Relaxed structures from a DFT study of the rock-salt ZrN(001) / hcp Ru(0001) junction

They can include metastable forms and reference structures, such as a clean host or a free molecule. Learned potentials proposed many of the starting structures, and made any amorphous part.

The stack (15 N, 25 Ru and 15 Zr atoms), relaxed in r2SCAN under constraints:
55
Lattice="4.635 0 0 -2.3175 6.8198 0 0 0 34" pbc="T T F"
N 0 0 6.5
Zr 2.317 0 6.5
Zr 0 2.273 6.5
N 2.317 2.273 6.5
N 0 4.547 6.5
Zr 2.317 4.547 6.5
Zr 0 0 8.792
N 2.317 0 8.792
N 0 2.273 8.792
Zr 2.317 2.273 8.792
Zr 0 4.547 8.792
N 2.317 4.547 8.792
Zr 0.003 2.272 11.071
N 2.321 2.273 11.108
N 0.003 4.544 11.107
Zr 2.321 4.546 11.071
N -2.315 6.819 11.088
Zr 0.004 6.818 11.059
N 0.009 2.274 13.421
Zr 2.325 2.265 13.383
N 2.326 4.542 13.421
Zr 0.007 4.551 13.381
Zr -2.31 6.817 13.375
N 0.009 6.817 13.4
N -2.3 6.818 15.526
N 2.335 2.273 15.644
N 0.017 4.539 15.642
Zr 0 2.272 15.78
Zr 2.318 4.541 15.78
Zr -0.011 6.818 15.868
Ru 2.396 2.605 17.924
Ru 0.078 4.177 17.941
Ru 0.091 1.264 18.275
Ru 2.409 5.506 18.283
Ru 0.099 6.797 18.401
Ru -0.678 2.727 20.207
Ru 1.639 4.043 20.212
Ru 1.648 1.392 20.335
Ru -0.668 5.382 20.338
Ru 1.665 6.797 20.428
Ru 2.438 2.724 22.434
Ru 0.12 4.047 22.435
Ru 0.106 1.367 22.46
Ru 2.424 5.404 22.459
Ru 0.093 6.796 22.452
Ru 1.66 1.338 24.575
Ru -0.657 2.702 24.575
Ru 1.66 4.066 24.575
Ru -0.657 5.43 24.575
Ru 1.66 6.794 24.575
Ru 0.108 1.338 26.707
Ru 2.426 2.702 26.707
Ru 0.108 4.066 26.707
Ru 2.426 5.43 26.707
Ru 0.108 6.793 26.707

The stack (15 N, 25 Ru and 15 Zr atoms), relaxed in r2SCAN under constraints:
55
Lattice="4.635 0 0 -2.3175 6.8198 0 0 0 34" pbc="T T F"
N 0 0 6.5
Zr 2.317 0 6.5
Zr 0 2.273 6.5
N 2.317 2.273 6.5
N 0 4.547 6.5
Zr 2.317 4.547 6.5
Zr 0 0 8.792
N 2.317 0 8.792
N 0 2.273 8.792
Zr 2.317 2.273 8.792
Zr 0 4.547 8.792
N 2.317 4.547 8.792
N 0.003 0 11.117
Zr 2.32 0 11.068
Zr 0.002 2.274 11.063
N 2.32 2.272 11.094
N 0.002 4.548 11.094
Zr 2.319 4.546 11.063
Zr 0.001 0 13.394
N 2.318 0 13.424
N 0 2.276 13.411
Zr 2.32 2.279 13.374
Zr 0.002 4.541 13.374
N 2.318 4.544 13.411
N 2.307 2.257 15.562
N -0.009 4.563 15.558
N 4.629 0 15.651
Zr 2.326 0 15.78
Zr 0.02 2.26 15.829
Zr 2.338 4.559 15.833
Ru 4.538 0.011 17.848
Ru 2.23 1.48 18.2
Ru -0.088 5.37 18.209
Ru -0.103 2.763 18.384
Ru 2.214 4.088 18.389
Ru 2.988 0.015 20.231
Ru 0.675 1.341 20.326
Ru -1.642 5.511 20.33
Ru 2.974 2.721 20.431
Ru 0.656 4.126 20.435
Ru 4.516 0.015 22.47
Ru 2.209 1.356 22.496
Ru -0.096 2.722 22.495
Ru 2.222 4.126 22.495
Ru -0.108 5.493 22.497
Ru 2.98 0.016 24.618
Ru 0.663 1.38 24.618
Ru 2.98 2.744 24.618
Ru 0.663 4.108 24.618
Ru -1.655 5.472 24.618
Ru 4.532 0.016 26.75
Ru 2.215 1.38 26.75
Ru -0.103 2.744 26.75
Ru 2.215 4.108 26.75
Ru -0.103 5.472 26.75

The stack (15 N, 23 Ru and 15 Zr atoms), relaxed in r2SCAN under constraints:
53
Lattice="4.635 0 0 -2.3175 6.8198 0 0 0 34" pbc="T T F"
N 0 0 6.5
Zr 2.317 0 6.5
Zr 0 2.273 6.5
N 2.317 2.273 6.5
N 0 4.547 6.5
Zr 2.317 4.547 6.5
Zr 0 0 8.792
N 2.317 0 8.792
N 0 2.273 8.792
Zr 2.317 2.273 8.792
Zr 0 4.547 8.792
N 2.317 4.547 8.792
Zr 2.32 0.003 11.055
Zr 0.003 2.27 11.055
N 2.321 2.275 11.107
N 0.002 4.546 11.099
Zr 2.32 4.547 11.055
N -2.315 6.818 11.107
Zr -0.001 0.01 13.381
N 2.318 0.002 13.421
N 0 2.271 13.421
Zr 2.317 2.263 13.38
Zr 0.005 4.546 13.365
N 2.322 4.546 13.388
N 4.621 0.011 15.546
N 2.304 2.262 15.545
N -0.009 4.547 15.513
Zr 2.34 4.546 15.725
Zr 2.316 0.015 15.822
Zr -0.002 2.259 15.822
Ru 2.229 2.552 17.601
Ru 0.015 4.547 17.569
Ru 2.23 6.539 17.601
Ru -1.511 4.547 19.588
Ru 0.852 0.546 19.716
Ru 3.17 1.729 19.716
Ru 0.769 3.154 19.669
Ru 0.769 5.941 19.67
Ru 2.381 0.448 21.814
Ru 0.063 1.827 21.814
Ru 2.373 3.193 21.761
Ru 0.041 4.546 21.766
Ru 2.374 5.901 21.761
Ru 0.82 0.456 23.909
Ru 3.138 1.82 23.909
Ru 0.82 3.184 23.909
Ru -1.497 4.548 23.909
Ru 0.82 5.912 23.909
Ru 2.372 0.456 26.041
Ru 0.055 1.82 26.041
Ru 2.372 3.184 26.041
Ru 0.055 4.548 26.041
Ru 2.372 5.912 26.041

The stack (15 N, 23 Ru and 15 Zr atoms), relaxed in r2SCAN under constraints:
53
Lattice="4.635 0 0 -2.3175 6.8198 0 0 0 34" pbc="T T F"
N 0 0 6.5
Zr 2.317 0 6.5
Zr 0 2.273 6.5
N 2.317 2.273 6.5
N 0 4.547 6.5
Zr 2.317 4.547 6.5
Zr 0 0 8.792
N 2.317 0 8.792
N 0 2.273 8.792
Zr 2.317 2.273 8.792
Zr 0 4.547 8.792
N 2.317 4.547 8.792
Zr 2.318 0 11.053
Zr 0.002 2.273 11.053
N 2.319 2.273 11.103
N 0.001 4.547 11.105
Zr 2.318 4.547 11.053
N -2.316 6.819 11.105
Zr 0.001 0.002 13.375
N 2.321 0 13.408
N -0.004 2.273 13.412
Zr 2.317 2.273 13.372
Zr 0.001 4.544 13.374
N 2.321 4.547 13.408
N 4.624 0 15.535
N 2.325 2.273 15.512
N -0.01 4.547 15.534
Zr 2.332 0.009 15.792
Zr -0.033 2.273 15.805
Zr 2.332 4.538 15.79
Ru 2.116 2.277 17.555
Ru 0.053 4.632 17.596
Ru -2.267 6.728 17.597
Ru 1.028 0.977 19.691
Ru 3.332 2.263 19.738
Ru 1.026 3.554 19.691
Ru -1.339 4.988 19.67
Ru 0.977 6.362 19.672
Ru 2.58 0.892 21.803
Ru 0.268 2.264 21.84
Ru 2.58 3.637 21.803
Ru 0.242 4.997 21.803
Ru -2.074 6.351 21.802
Ru 1.024 0.901 23.932
Ru 3.341 2.265 23.932
Ru 1.024 3.629 23.932
Ru -1.294 4.993 23.932
Ru 1.024 6.357 23.932
Ru 2.576 0.901 26.064
Ru 0.258 2.265 26.064
Ru 2.576 3.629 26.064
Ru 0.258 4.993 26.064
Ru -2.059 6.357 26.064

The stack (15 N, 24 Ru and 15 Zr atoms), relaxed in r2SCAN under constraints:
54
Lattice="4.635 0 0 -2.3175 6.8198 0 0 0 34" pbc="T T F"
N 0 0 6.5
Zr 2.317 0 6.5
Zr 0 2.273 6.5
N 2.317 2.273 6.5
N 0 4.547 6.5
Zr 2.317 4.547 6.5
Zr 0 0 8.792
N 2.317 0 8.792
N 0 2.273 8.792
Zr 2.317 2.273 8.792
Zr 0 4.547 8.792
N 2.317 4.547 8.792
N 0 0.002 11.096
Zr 0 2.284 11.069
N 2.317 2.271 11.096
N 0.001 4.546 11.119
Zr 2.318 4.546 11.053
Zr 0 6.808 11.069
N -0.004 2.275 13.369
Zr 2.318 2.306 13.358
Zr -0.002 4.546 13.406
N -0.004 6.817 13.369
Zr 2.318 6.786 13.358
N 2.318 4.546 13.453
Zr 2.326 0.039 15.64
Zr 0.008 2.234 15.64
N 2.3 2.305 15.566
N 2.301 6.789 15.566
N -0.013 4.546 15.725
Zr 2.34 4.547 16.067
Ru -0.078 0.271 17.702
Ru 2.241 2.005 17.702
Ru -0.067 3.364 17.921
Ru -0.068 5.735 17.923
Ru 3.032 0.479 19.826
Ru 0.714 1.799 19.825
Ru 2.979 3.213 19.959
Ru -1.656 5.886 19.96
Ru 0.768 4.549 20.051
Ru -0.06 0.469 22.048
Ru 2.257 1.81 22.048
Ru -0.057 3.159 22.062
Ru 2.28 4.549 22.077
Ru -0.057 5.939 22.062
Ru 3.026 0.459 24.182
Ru 0.708 1.823 24.182
Ru 3.026 3.187 24.182
Ru 0.708 4.551 24.182
Ru -1.609 5.915 24.182
Ru -0.057 0.459 26.314
Ru 2.26 1.823 26.314
Ru -0.057 3.187 26.314
Ru 2.26 4.551 26.314
Ru -0.057 5.915 26.314

The stack (15 N, 25 Ru and 15 Zr atoms), relaxed in r2SCAN under constraints:
55
Lattice="4.635 0 0 -2.3175 6.8198 0 0 0 34" pbc="T T F"
N 0 0 6.5
Zr 2.317 0 6.5
Zr 0 2.273 6.5
N 2.317 2.273 6.5
N 0 4.547 6.5
Zr 2.317 4.547 6.5
Zr 0 0 8.792
N 2.317 0 8.792
N 0 2.273 8.792
Zr 2.317 2.273 8.792
Zr 0 4.547 8.792
N 2.317 4.547 8.792
N 0.002 0 11.111
Zr 2.319 0 11.066
Zr 0.002 2.274 11.066
N 2.319 2.273 11.109
N 0.001 4.547 11.09
Zr 2.318 4.547 11.056
N 2.319 0.002 13.414
N 0.001 2.272 13.414
Zr 2.32 2.279 13.382
Zr 0.002 4.547 13.374
N 2.318 4.547 13.396
Zr -2.316 6.815 13.384
N -0.015 4.547 15.528
N 2.311 2.274 15.63
N 2.312 6.818 15.631
Zr 2.327 0.006 15.781
Zr 0.01 2.267 15.781
Zr 2.337 4.547 15.877
Ru -0.057 0.345 17.89
Ru 2.261 1.915 17.909
Ru -0.069 5.815 18.248
Ru -0.07 3.26 18.25
Ru 2.238 4.539 18.383
Ru 2.997 0.469 20.18
Ru 0.681 1.787 20.182
Ru 3.021 3.096 20.333
Ru -1.611 5.978 20.335
Ru 0.662 4.54 20.448
Ru 1.466 0.469 22.475
Ru 3.784 1.79 22.476
Ru 1.459 3.148 22.491
Ru -0.876 4.54 22.503
Ru 1.46 5.931 22.491
Ru 3.008 0.446 24.594
Ru 0.69 1.81 24.594
Ru 3.008 3.174 24.594
Ru 0.69 4.538 24.594
Ru -1.627 5.902 24.594
Ru 1.456 0.446 26.726
Ru 3.773 1.81 26.726
Ru 1.456 3.174 26.726
Ru -0.862 4.538 26.726
Ru 1.456 5.902 26.726

One of the parted halves (15 N and 15 Zr atoms), relaxed in r2SCAN with the first 12 atoms held:
30
Lattice="4.635 0 0 -2.3175 6.8198 0 0 0 34" pbc="T T F"
N 0 0 6.5
Zr 2.317 0 6.5
Zr 0 2.273 6.5
N 2.317 2.273 6.5
N 0 4.547 6.5
Zr 2.317 4.547 6.5
Zr 0 0 8.792
N 2.317 0 8.792
N 0 2.273 8.792
Zr 2.317 2.273 8.792
Zr 0 4.547 8.792
N 2.317 4.547 8.792
N 0 0 11.07
Zr 2.318 0 11.106
Zr 0 2.273 11.106
N 2.318 2.273 11.07
N 0 4.547 11.07
Zr 2.318 4.547 11.106
Zr 0 0 13.365
N 2.318 0.001 13.381
N 0 2.273 13.381
Zr 2.317 2.274 13.365
Zr 0 4.547 13.366
N 2.318 4.547 13.381
Zr 2.318 0 15.546
Zr 0 2.274 15.546
Zr 2.318 4.547 15.546
N 0 0 15.72
N 2.318 2.273 15.721
N 0 4.547 15.721

One of the parted halves (25 Ru atoms), relaxed in r2SCAN with the first 10 atoms held:
25
Lattice="4.635 0 0 -2.3175 6.8198 0 0 0 34" pbc="T T F"
Ru 1.66 1.338 24.575
Ru -0.657 2.702 24.575
Ru 1.66 4.066 24.575
Ru -0.657 5.43 24.575
Ru 1.66 6.794 24.575
Ru 0.108 1.338 26.707
Ru 2.426 2.702 26.707
Ru 0.108 4.066 26.707
Ru 2.426 5.43 26.707
Ru 0.108 6.793 26.707
Ru 0.103 1.339 18.243
Ru 2.42 2.704 18.243
Ru 0.103 4.067 18.243
Ru 2.421 5.431 18.243
Ru 0.103 6.795 18.243
Ru 1.659 1.338 20.294
Ru -0.659 2.702 20.294
Ru 1.659 4.066 20.295
Ru -0.658 5.43 20.294
Ru 1.659 6.794 20.295
Ru 0.108 1.339 22.443
Ru 2.425 2.703 22.443
Ru 0.108 4.067 22.443
Ru 2.425 5.432 22.443
Ru 0.108 6.795 22.443
